Computed properties of Na3Li3TePo2 (Imm2)

Na3Li3TePo2 was modelled from Na6SePo2 (Immm; itself a constructed crystal) by replacing Se by Te, then replacing 50% of the Na by Li in an ordered pattern.

How was it computed?
The geometry is from r2SCAN (our DFT code, 600 eV cutoff) under symmetry constraints. Values from PBEsol (our DFT code) follow a separate relaxation.

Computing times, on virtual CPUs of a shared AMD EPYC server
Method | k-points | One run
r2SCAN (our DFT code) | 5×5×5 | 79 s on 1 CPU
PBEsol (our DFT code) | 5×5×5 | 78 s on 1 CPU
r2SCAN+D3(BJ)-ATM (our DFT code) | 5×5×5 | 51 s on 1 CPU
TASK (VASP) | 5×5×5 | not given
LC-ωPBE (VASP) | 3×3×3 | not given
HSE06 (VASP) | 3×3×3 | not given
One run is the wall time to compute the 9-atom cell from scratch, at fixed geometry with those k-points, plus any analysis of its bands, orbitals and charges, which differs between methods.

Spin-orbit coupling is left out of the properties listed below, though the crystal holds Te. Spin-orbit coupling splits the 6p bands of Po by 2 eV or more, so the gaps, masses and densities of states of a method without it are rough.

What does the calculation predict?
Method | Band gap (eV) | Formation energy (eV/atom) | Volume per atom (Å³) | Mean static permittivity
r2SCAN | 2.37 | −1.005 | 29.46 | 8.6
PBEsol | 1.75 | −0.808 | 28.88 | 9.2

In r2SCAN the gap is direct; the valence edge is mainly Po p. LC-ωPBE typically makes a semiconductor's gap 4.5 eV too wide. The hybrid LC-ωPBE in the program VASP disagrees on the band gap, giving 6.70 eV. TASK in the program VASP disagrees on the band gap, giving 4.02 eV.

What is known of its stability?
At 0 K, r2SCAN finds no imaginary vibration at the zone centre. Its r2SCAN energy of mixing from Na6TePo2 and Li6TePo2 in the Immm structure is +41 meV/atom.

Where are the atoms?
The crystal is orthorhombic (Imm2). Its primitive cell in POSCAR format:
Na3Li3TePo2
1.0
-5.0021 0 0
0 7.0714 0
2.501 -3.5357 -7.4954
Li Na Te Po
3 3 1 2
Direct
0 0.255 0
0.6636 0.9109 0.3271
0.3364 0.5838 0.6729
0 0.7436 0
0.3355 0.0886 0.6711
0.6645 0.4176 0.3289
0.5 0.501 0
0.8339 0.8336 0.6678
0.1661 0.1659 0.3322